Relaxed structures from a DFT study of an O vacancy near the interface of amorphous HfO2 on amorphous Al2O3

They can include metastable forms and reference structures, such as a clean host or a free molecule. Learned potentials proposed many of the starting structures, and made any amorphous part.

A reaction's end (Al52H2Hf40O157, charge +2), relaxed in r2SCAN:
251
Lattice="11 0 0 0 11 0 0 0 23.3476" pbc="T T T"
Al 3.291 7.198 0.045
O 0.743 4.557 0.154
Hf 0.033 6.601 0.229
Hf 1.18 9.54 0.364
Hf 4.686 2.327 0.462
O 9.666 3.12 0.51
O 3.743 5.49 0.543
O 2.408 0.201 0.572
O 7.101 7.302 0.63
Hf 8.173 1.873 0.808
Hf 4.498 10.017 1.026
O 10.04 8.277 1.128
Hf 8.054 8.989 1.075
O 1.721 7.638 1.188
O 4.406 7.86 1.357
O 8.585 0.01 1.473
O 7.452 5.002 1.555
O 0.968 1.968 1.696
O 6.303 9.854 1.838
Hf 5.335 5.87 1.865
O 4.404 1.181 2.043
O 5.051 3.795 1.962
O 10.174 5.691 2.007
Hf 0.073 3.81 2.138
O 0.849 9.878 2.372
O 7.066 1.8 2.62
O 3.412 9.959 2.709
Hf 2.341 0.765 2.778
O 1.641 4.431 3.052
Hf 2.848 8.019 3.111
Hf 10.627 8.346 3.131
O 8.437 9.044 3.165
Hf 8.414 5.282 3.269
O 3.876 6.307 3.335
Hf 7.38 10.92 3.378
O 9.543 3.507 3.51
O 6.6 6.474 3.505
Hf 5.264 2.66 3.645
O 1.128 7.189 3.72
O 3.436 1.911 4.13
O 9.376 6.951 4.194
O 7.106 4.014 4.355
O 8.977 0.6 4.475
O 1.268 0.845 4.484
O 4.512 4.256 4.618
Hf 2.598 5.153 4.611
Hf 7.436 7.953 4.737
O 6.408 9.786 4.794
Hf 8.402 2.554 5.017
O 3.127 8.486 5.027
O 10.742 9.158 4.973
O 6.463 1.594 5.109
Hf 10.751 0.09 5.467
O 1.9 3.505 5.593
Hf 5.685 5.564 5.68
O 5.713 7.604 5.835
O 4.196 0.246 5.88
O 7.697 6.11 5.863
O 1.275 6.034 6.049
Hf 10.468 7.144 6.045
Hf 2.63 1.6 6.117
Hf 4.572 9.262 6.065
O 10.283 2.1 6.205
O 10.01 5.048 6.15
O 8.588 8.605 6.233
O 3.784 5.907 6.456
O 8.117 3.183 6.914
O 1.367 10.994 6.866
Hf 5.635 1.217 7.028
O 4.318 2.813 6.977
Hf 0.633 4.125 7.011
O 0.849 8.187 7.301
O 7.717 0.841 7.435
O 9.867 10.666 7.414
Hf 8.367 5.11 7.486
Hf 7.878 9.858 7.532
O 6.22 4.935 7.551
Hf 2.509 6.982 7.603
O 5.838 10.143 7.656
O 1.561 2.422 7.843
O 9.56 6.895 7.853
O 3.665 8.7 7.892
Hf 9.409 1.824 8.024
O 3.693 0.706 8.294
Hf 0.565 9.877 8.331
O 1.62 5.257 8.389
O 10.108 3.773 8.51
Hf 4.883 3.903 8.674
O 5.979 2.253 8.81
O 8.411 9.279 9.327
O 4.238 5.778 9.415
O 10.87 0.872 9.46
Hf 2.279 1.506 9.476
Hf 4.312 10.104 9.469
O 8.332 5.487 9.562
O 1.985 10.283 9.722
O 3.175 3.357 9.838
Hf 9.314 7.347 9.801
O 2.234 7.242 9.874
O 10.948 8.563 9.926
O 8.541 2.363 9.964
O 5.777 8.533 10.024
O 6.116 0.037 10.182
Hf 2.312 5.184 10.274
Hf 9.593 4.164 10.532
Hf 6.695 1.913 10.658
O 3.829 0.744 10.789
O 5.897 3.839 10.775
O 0.68 4.166 10.828
H 10.381 6.07 10.756
Hf 4.545 7.163 10.84
Hf 7.228 9.585 11.001
O 3.587 8.948 11.193
Hf 10.218 0.711 11.348
Hf 1.51 8.687 11.286
O 8.231 7.819 11.424
O 8.237 0.379 11.702
O 1.57 1.496 11.677
O 10.221 2.602 12.018
O 3.199 6.022 11.986
Al 0.918 3.045 12.148
O 8.354 4.607 12.13
Al 6.572 4.768 12.102
O 6.068 6.486 12.06
O 0.032 10.061 12.081
Al 3.01 0.567 12.279
O 6.586 2.057 12.732
O 1.034 7.373 12.882
O 6.708 9.221 12.949
Al 7.309 7.495 12.975
O 2.176 10.246 13.161
Al 8.153 1.252 13.441
O 1.675 3.909 13.371
H 10.984 4.983 13.414
O 4.261 0.555 13.537
Al 2.684 6.526 13.621
O 9.849 0.571 13.732
O 10.253 5.46 13.831
O 6.68 4.593 13.899
O 8.797 7.411 13.917
Al 0.424 10.535 13.85
Al 8.533 4.484 13.99
Al 10.576 7.316 14.024
O 3.504 8.109 14.021
Al 5.626 1.495 14.114
O 8.776 2.747 14.268
Al 3.58 9.922 14.315
O 4.302 5.723 14.496
O 6.998 0.423 14.582
Al 6.733 9.637 14.7
O 6.535 7.457 14.769
O 0.114 9.045 14.818
O 0.907 1.094 14.877
Al 10.293 2.011 14.967
Al 4.77 7.4 15.047
Al 1.526 4.168 15.056
Al 5.412 4.529 15.121
O 1.864 5.939 15.146
O 5.084 9.536 15.348
O 5.261 2.709 15.378
O 10.902 3.646 15.558
O 8.463 5.237 15.739
Al 8.198 7.332 15.698
O 8.153 9.245 15.723
O 3.059 10.808 15.768
O 2.554 3.149 16.01
O 10.099 7.085 16.04
Al 2.222 1.323 16.05
O 9.58 1.183 16.353
Al 10.253 5.158 16.427
Al 0.109 8.479 16.515
Al 9.008 10.49 16.582
O 4.195 7.277 16.711
O 5.831 4.924 16.85
Al 2.347 6.327 16.895
Al 4.322 10.299 17.01
Al 5.548 2.356 17.179
O 1.623 7.953 17.223
Al 7.62 4.814 17.325
O 0.748 5.507 17.335
O 7.256 2.937 17.359
O 7.386 7.101 17.385
O 5.343 0.674 17.479
O 10.38 9.806 17.471
Al 8.547 1.804 17.623
O 7.943 0.14 17.795
O 2.495 1.53 17.754
Al 2.601 3.351 17.846
Al 5.615 7.582 17.754
O 9.556 4.459 17.94
O 3.189 5.152 17.958
O 5.484 9.288 17.973
O 2.954 10.095 18.216
O 4.449 3.148 18.395
Al 4.92 4.966 18.471
Al 2.113 8.701 18.738
Al 6.673 10.368 18.715
O 1.152 3.533 18.923
Al 0.182 5.047 19.021
O 7.584 5.186 19.092
O 5.335 6.598 19.15
O 9.184 2.141 19.184
Al 10.677 10.431 19.198
Al 2.69 0.526 19.279
Al 7.966 7.045 19.255
O 7.548 8.932 19.447
O 9.687 6.998 19.454
O 0.854 0.657 19.552
Al 8.795 3.929 19.62
O 0.621 9.026 19.619
O 1.097 6.299 19.945
O 3.037 7.961 19.987
O 6.658 0.495 20.154
Al 0.977 2.327 20.206
O 2.743 2.04 20.268
O 5.316 4.469 20.278
Al 10.968 7.598 20.44
O 9.43 10.809 20.357
Al 8.253 1.326 20.538
Al 3.954 3.257 20.457
O 10.268 4.305 20.544
O 3.764 10.681 20.565
Al 2.664 6.347 20.8
O 7.809 3.09 20.858
Al 5.72 6.14 20.979
O 7.255 7.052 20.995
O 2.942 4.569 21.144
Al 7.235 8.794 21.185
Al 3.975 8.917 21.185
Al 5.257 0.351 21.314
O 5.036 2.293 21.48
O 5.65 9.426 21.561
Al 6.372 3.529 21.672
O 4.318 7.003 21.727
O 0.472 2.458 21.912
O 0.056 8.134 22.145
Al 9.553 10.662 22.114
O 8.505 1.061 22.302
Al 10.37 3.918 22.355
O 6.388 5.149 22.393
O 1.923 6.399 22.44
O 8.379 9.361 22.42
O 9.429 5.587 22.714
O 3.109 9.006 22.812
Al 2.492 4.604 22.925
O 0.087 10.996 22.876
O 5.156 0.426 23.083
Al 1.331 1.586 23.3
O 2.813 2.836 23.252
O 6.619 2.763 23.315
Al 7.76 5.789 23.314

A reaction's end (Al52H2Hf40O157, charge +2), relaxed in r2SCAN:
251
Lattice="11 0 0 0 11 0 0 0 23.3476" pbc="T T T"
Al 3.285 7.185 0.035
O 0.731 4.556 0.135
Hf 0.018 6.592 0.199
Hf 1.172 9.521 0.344
Hf 4.678 2.351 0.461
O 9.655 3.136 0.509
O 2.406 0.191 0.557
O 3.725 5.483 0.553
O 7.045 7.33 0.646
Hf 8.162 1.887 0.826
Hf 4.495 10.021 1.024
O 9.982 8.24 1.13
Hf 8.034 8.995 1.118
O 1.673 7.611 1.219
O 4.378 7.847 1.368
O 8.525 0.013 1.528
O 7.457 5.037 1.51
O 0.943 1.953 1.662
Hf 5.344 5.871 1.845
O 4.39 1.184 2.033
O 5.063 3.8 1.97
O 10.212 5.71 2.012
O 6.253 9.835 1.966
Hf 0.072 3.794 2.102
O 0.838 9.824 2.36
Hf 2.308 0.738 2.727
O 7.059 1.812 2.664
O 3.398 9.944 2.7
O 1.666 4.397 3.008
Hf 2.86 7.996 3.111
Hf 10.671 8.221 3.093
Hf 8.416 5.27 3.215
O 8.425 9.024 3.194
O 3.91 6.304 3.381
Hf 7.361 10.931 3.421
O 9.52 3.494 3.457
O 6.623 6.469 3.51
Hf 5.223 2.639 3.652
O 1.173 7.078 3.77
O 3.383 1.879 4.086
O 9.381 6.899 4.184
O 7.088 4.049 4.347
O 8.965 0.631 4.446
O 1.189 0.847 4.401
O 4.47 4.246 4.601
Hf 2.539 5.131 4.581
Hf 7.516 7.927 4.767
O 10.747 9.105 4.906
Hf 8.369 2.575 4.992
O 3.094 8.46 5.027
O 6.408 1.601 5.127
O 6.765 9.862 5.177
Hf 10.704 0.04 5.396
O 1.797 3.469 5.53
Hf 5.693 5.587 5.573
O 5.667 7.633 5.723
O 4.137 0.169 5.862
O 7.678 6.112 5.902
Hf 2.537 1.535 6.002
Hf 10.479 7.101 6.048
O 9.987 4.976 6.117
O 1.291 5.979 6.14
O 10.236 2.071 6.209
Hf 4.462 9.201 6.184
O 8.71 8.438 6.297
O 3.827 5.707 6.625
O 4.13 2.736 6.75
O 1.307 10.936 6.77
O 8.077 3.165 6.89
Hf 0.6 4.034 7.016
Hf 5.5 1.215 7.103
Hf 7.739 9.888 7.246
O 0.823 8.171 7.324
O 9.75 10.663 7.306
O 6.166 4.908 7.478
Hf 8.35 5.066 7.484
O 7.558 0.863 7.566
Hf 2.416 6.885 7.727
O 5.725 10.104 7.708
O 1.544 2.314 7.811
O 9.682 6.729 7.872
O 3.593 8.595 7.942
Hf 9.316 1.774 8.009
Hf 4.448 4.137 8.199
O 3.711 0.661 8.318
Hf 0.486 9.911 8.279
O 1.874 4.959 8.354
O 10.082 3.703 8.522
O 5.635 2.535 8.73
O 8.146 9.15 9.084
O 10.712 0.803 9.407
O 4.091 5.919 9.38
Hf 2.307 1.496 9.477
Hf 4.282 10.041 9.519
O 8.377 5.543 9.603
Hf 9.183 7.526 9.658
O 1.915 10.259 9.669
O 1.695 7.017 9.828
O 8.26 2.483 9.865
O 3.164 3.323 9.881
O 10.763 8.721 9.9
O 5.742 8.567 10.105
O 6.056 0.126 10.174
Hf 2.273 5.117 10.386
Hf 6.406 2.139 10.548
Hf 9.414 4.024 10.515
O 3.75 0.647 10.832
O 0.49 4.338 10.901
Hf 4.715 7.053 10.907
O 5.878 4.014 11.008
O 3.469 8.693 11.035
Hf 7.229 9.704 10.963
H 10.578 6.393 11.152
Hf 1.44 8.567 11.234
Hf 10.353 0.53 11.369
O 8.3 7.957 11.4
H 9.923 6.476 11.525
O 8.391 0.286 11.63
O 1.484 1.52 11.627
O 10.108 2.496 11.845
O 3.256 6.022 11.967
Al 0.748 3.077 12.142
O 6.237 6.542 12.146
O 8.529 4.754 12.239
O 0.125 9.906 12.174
Al 6.718 4.828 12.268
Al 2.967 0.688 12.354
O 6.694 2.041 12.642
O 1.105 7.322 12.873
O 6.777 9.292 12.925
Al 7.46 7.596 12.992
O 2.246 10.331 13.232
Al 8.266 1.29 13.338
O 1.715 3.701 13.355
O 4.333 0.658 13.502
Al 2.794 6.585 13.622
O 9.955 0.554 13.678
O 8.94 7.323 13.908
Al 0.502 10.465 13.931
O 6.813 4.562 14.003
O 3.627 8.18 13.969
Al 5.731 1.561 14.073
Al 8.73 4.534 14.102
Al 10.722 7.178 14.149
O 8.913 2.757 14.211
Al 3.678 10.015 14.32
O 10.524 5.358 14.358
O 4.433 5.788 14.446
O 7.098 0.483 14.534
Al 6.809 9.711 14.68
O 6.643 7.532 14.753
O 0.231 8.956 14.872
O 0.916 0.991 14.98
Al 10.339 1.946 15.025
Al 1.329 4.253 14.955
Al 4.876 7.463 15.023
Al 5.471 4.555 15.142
O 1.976 5.99 15.103
O 5.169 9.602 15.347
O 5.315 2.726 15.389
Al 8.253 7.354 15.738
O 8.215 9.273 15.698
O 10.924 3.454 15.773
O 8.453 5.265 15.82
O 3.192 10.945 15.762
Al 2.265 1.428 16.031
O 2.512 3.265 15.95
O 10.047 7.154 16.217
O 9.513 1.142 16.344
Al 10.274 5.159 16.358
Al 0.126 8.486 16.588
Al 9.007 10.474 16.647
O 4.255 7.311 16.673
O 5.847 4.942 16.883
Al 2.392 6.353 16.851
Al 4.362 10.376 17.022
Al 5.567 2.402 17.202
O 0.801 5.502 17.257
O 1.661 7.961 17.255
O 7.282 2.97 17.405
Al 7.636 4.854 17.373
O 7.38 7.158 17.418
O 10.405 9.833 17.515
O 5.398 0.72 17.575
Al 8.546 1.801 17.64
O 2.544 1.613 17.74
Al 2.584 3.444 17.77
Al 5.626 7.628 17.768
O 7.959 0.13 17.87
O 9.613 4.546 17.992
O 3.214 5.223 17.974
O 5.467 9.329 17.991
O 2.959 10.15 18.196
O 4.446 3.197 18.408
Al 4.931 5.007 18.481
Al 2.151 8.743 18.741
Al 6.636 10.418 18.754
O 1.202 3.579 18.933
Al 0.209 5.062 18.956
O 7.608 5.227 19.135
O 9.191 2.167 19.197
O 5.356 6.637 19.172
Al 10.701 10.464 19.217
Al 2.699 0.58 19.252
Al 7.941 7.096 19.291
O 0.861 0.713 19.518
O 9.643 7.148 19.528
O 7.461 8.955 19.512
Al 8.83 3.963 19.631
O 0.676 9.081 19.654
O 1.075 6.333 19.92
O 3.055 7.974 19.989
O 6.666 0.52 20.215
Al 0.993 2.368 20.197
O 2.749 2.041 20.307
O 5.335 4.488 20.28
Al 3.963 3.269 20.414
Al 10.984 7.655 20.444
O 9.448 10.828 20.381
Al 8.271 1.351 20.562
O 10.303 4.326 20.553
O 3.78 10.688 20.563
Al 2.647 6.354 20.773
O 7.847 3.126 20.898
Al 5.705 6.154 20.991
O 2.949 4.583 21.13
O 7.249 7.058 21.081
Al 7.205 8.808 21.246
Al 3.971 8.93 21.199
Al 5.25 0.376 21.34
O 5.031 2.32 21.491
Al 6.375 3.544 21.673
O 4.305 7.012 21.743
O 5.626 9.437 21.661
O 0.459 2.453 21.904
Al 9.55 10.665 22.129
O 0.083 8.178 22.167
O 8.513 1.069 22.336
Al 10.356 3.913 22.336
O 6.333 5.153 22.423
O 1.913 6.402 22.428
O 8.368 9.378 22.465
O 9.409 5.604 22.71
O 3.087 8.995 22.827
O 0.081 0.002 22.899
Al 2.486 4.601 22.904
O 5.17 0.449 23.112
Al 1.322 1.575 23.269
O 2.8 2.837 23.253
O 6.622 2.77 23.327
Al 7.728 5.853 23.253

A reaction's end (Al52H2Hf40O157, charge +2), relaxed in r2SCAN:
251
Lattice="11 0 0 0 11 0 0 0 23.3476" pbc="T T T"
Al 3.365 7.144 0.028
O 0.812 4.494 0.143
Hf 0.102 6.539 0.224
Hf 1.249 9.487 0.351
O 2.472 0.147 0.544
Hf 4.75 2.28 0.464
O 9.732 3.051 0.492
O 3.804 5.435 0.54
O 7.189 7.274 0.555
Hf 8.226 1.826 0.804
Hf 4.562 9.977 0.975
O 10.127 8.234 1.135
Hf 8.13 8.933 1.079
O 1.798 7.59 1.163
O 4.474 7.81 1.34
O 7.511 4.989 1.543
O 8.648 10.977 1.471
O 1.037 1.923 1.67
O 6.368 9.809 1.79
Hf 5.393 5.803 1.863
O 4.447 1.149 2.031
O 5.108 3.749 1.97
O 10.239 5.644 1.999
Hf 0.11 3.752 2.144
O 0.943 9.831 2.365
O 7.105 1.76 2.641
O 3.494 9.93 2.655
Hf 2.377 0.707 2.768
O 1.685 4.38 3.04
Hf 2.94 7.996 3.07
Hf 10.713 8.288 3.142
O 8.483 9.021 3.16
Hf 8.464 5.264 3.278
Hf 7.425 10.878 3.342
O 3.953 6.283 3.359
O 9.564 3.478 3.509
O 6.642 6.475 3.468
Hf 5.288 2.623 3.689
O 1.238 7.135 3.699
O 3.489 1.804 4.166
O 9.434 6.945 4.184
O 7.119 4.011 4.328
O 1.25 0.879 4.436
O 8.949 0.574 4.511
O 4.5 4.214 4.635
Hf 2.585 5.179 4.598
Hf 7.46 7.947 4.724
O 6.391 9.803 4.758
Hf 8.377 2.539 5.048
O 3.199 8.585 4.954
O 10.798 9.156 4.951
O 6.416 1.651 5.23
Hf 10.757 0.112 5.452
O 1.891 3.536 5.596
Hf 5.683 5.579 5.629
O 7.704 6.11 5.8
O 5.728 7.623 5.828
Hf 4.619 9.317 6.028
Hf 2.588 1.652 6.12
O 10.024 5.107 6.147
O 1.293 6.066 6.055
Hf 10.489 7.203 6.089
O 4.146 0.304 6.171
O 10.284 2.115 6.185
O 8.594 8.638 6.196
O 3.781 5.92 6.428
O 1.384 0.044 6.838
O 8.111 3.214 6.917
Hf 0.613 4.151 7.025
O 4.271 2.841 7.071
Hf 5.628 1.302 7.236
O 0.887 8.228 7.313
O 9.867 10.661 7.375
O 7.705 0.881 7.521
O 6.211 4.978 7.505
Hf 8.373 5.15 7.46
Hf 7.876 9.899 7.512
Hf 2.524 6.966 7.616
O 5.843 10.172 7.728
O 3.667 8.706 7.834
O 1.549 2.446 7.907
O 9.537 6.968 7.851
Hf 9.425 1.833 8.065
Hf 0.564 9.952 8.334
O 1.489 5.356 8.421
O 10.073 3.848 8.461
Hf 4.842 4.03 8.656
O 3.822 0.839 8.804
O 5.934 2.386 9.025
O 4.103 5.918 9.302
O 8.324 9.39 9.338
O 10.923 0.849 9.379
Hf 4.247 9.954 9.411
O 8.296 5.571 9.518
Hf 2.159 1.627 9.685
O 2.044 10.339 9.746
O 3.09 3.501 9.77
Hf 9.256 7.482 9.8
O 10.92 8.675 9.875
O 8.794 2.262 9.982
O 2.227 7.331 10.032
O 5.73 8.489 9.998
Hf 2.211 5.244 10.29
O 5.707 0.003 10.514
Hf 9.404 4.12 10.462
Hf 4.443 7.224 10.837
O 5.559 4.025 10.915
O 0.484 4.474 10.93
H 10.27 6.374 10.944
Hf 5.441 1.952 11.046
Hf 7.18 9.745 11.046
Hf 10.131 0.98 11.297
Hf 1.486 9.015 11.296
O 3.604 9.031 11.252
O 8.145 7.908 11.411
O 3.586 1.624 11.534
O 1.161 1.555 11.587
O 8.157 0.391 11.794
H 0.06 6.981 11.878
O 8.195 4.664 12.028
O 10.877 10.194 11.986
O 10.018 2.835 12.117
Al 6.452 4.872 12.127
O 3.109 5.922 12.064
O 5.924 6.572 12.115
Al 0.32 3.884 12.558
O 0.522 7.45 12.661
Al 2.396 1.638 12.915
O 6.238 1.978 12.893
Al 7.234 7.513 12.93
O 6.689 9.232 12.957
O 2.005 10.148 13.112
O 1.854 3.474 13.316
Al 7.973 1.298 13.416
O 10.38 5.075 13.54
O 9.79 0.716 13.678
Al 3.002 6.285 13.748
Al 0.305 10.642 13.728
O 8.662 6.999 13.843
Al 8.527 4.502 13.869
O 6.724 4.741 13.897
Al 10.391 6.81 13.903
O 3.347 7.99 14.064
O 3.677 1.091 14.166
O 8.642 2.776 14.321
Al 3.288 9.795 14.267
O 1.093 1.245 14.523
Al 5.421 1.437 14.513
O 6.939 0.41 14.62
O 4.431 5.807 14.647
Al 6.74 9.639 14.694
O 6.528 7.533 14.813
Al 10.259 2.021 14.862
Al 1.617 3.964 14.999
O 1.907 5.734 15.062
Al 4.783 7.58 15.103
O 4.975 9.537 15.123
O 10.845 9.656 15.123
Al 5.591 4.659 15.2
O 5.383 2.953 15.419
O 10.97 3.584 15.49
O 8.23 9.183 15.586
O 10.328 7.08 15.717
Al 8.194 7.306 15.663
Al 2.527 1.181 15.818
O 8.569 5.223 15.77
O 2.755 10.386 15.825
O 2.67 3.082 15.993
O 9.788 1.151 16.316
Al 9.336 10.382 16.314
Al 10.298 4.993 16.417
Al 0.211 8.52 16.418
O 5.056 0.79 16.589
O 4.341 7.461 16.784
O 5.995 4.989 16.92
Al 2.269 6.204 16.866
Al 4.306 10.177 16.865
Al 5.577 2.369 17.098
O 1.687 7.88 17.153
Al 7.743 4.655 17.338
O 0.704 5.487 17.341
O 7.312 2.809 17.372
O 7.544 7.168 17.405
O 8.075 0.007 17.589
O 2.561 1.39 17.629
Al 8.649 1.67 17.55
O 10.384 9.629 17.575
Al 2.668 3.2 17.802
Al 5.79 7.669 17.78
O 5.718 9.443 17.839
O 9.598 4.26 17.892
O 3.259 5.117 17.864
O 3.137 9.99 18.249
O 4.518 3.099 18.363
Al 4.984 4.999 18.438
Al 2.223 8.608 18.685
Al 7.051 10.189 18.718
O 1.214 3.485 18.865
Al 0.231 5.013 19.048
O 9.236 2.016 19.148
O 7.714 5.109 19.08
O 5.471 6.627 19.146
Al 2.744 0.455 19.21
Al 10.757 10.332 19.194
Al 8.111 6.92 19.255
O 9.846 6.802 19.439
O 0.924 0.588 19.526
O 7.731 8.783 19.507
Al 8.881 3.798 19.591
O 0.754 8.949 19.623
O 1.224 6.219 19.931
O 6.758 0.412 20.037
O 3.139 7.884 19.962
O 2.822 2.006 20.15
Al 1.046 2.273 20.157
O 5.386 4.454 20.214
Al 4.044 3.209 20.388
Al 0.095 7.518 20.424
O 9.502 10.727 20.352
Al 8.327 1.253 20.518
O 10.347 4.196 20.52
O 3.823 10.648 20.564
O 7.881 3.01 20.837
Al 2.774 6.284 20.8
Al 5.805 6.088 20.964
O 7.383 6.934 21.019
O 3.039 4.503 21.133
Al 7.325 8.667 21.239
Al 4.043 8.881 21.152
Al 5.345 0.297 21.251
O 5.134 2.232 21.391
O 5.742 9.363 21.498
Al 6.447 3.462 21.648
O 4.405 6.945 21.723
O 0.562 2.392 21.881
O 0.114 8.055 22.128
Al 9.617 10.609 22.11
O 8.549 0.996 22.289
Al 10.45 3.849 22.345
O 6.44 5.072 22.377
O 2.001 6.336 22.424
O 8.46 9.305 22.43
O 9.505 5.51 22.697
O 3.184 8.952 22.784
Al 2.564 4.544 22.91
O 0.146 10.937 22.871
O 5.225 0.387 23.034
O 2.89 2.777 23.223
Al 1.407 1.534 23.279
O 6.677 2.706 23.298
Al 7.825 5.738 23.275
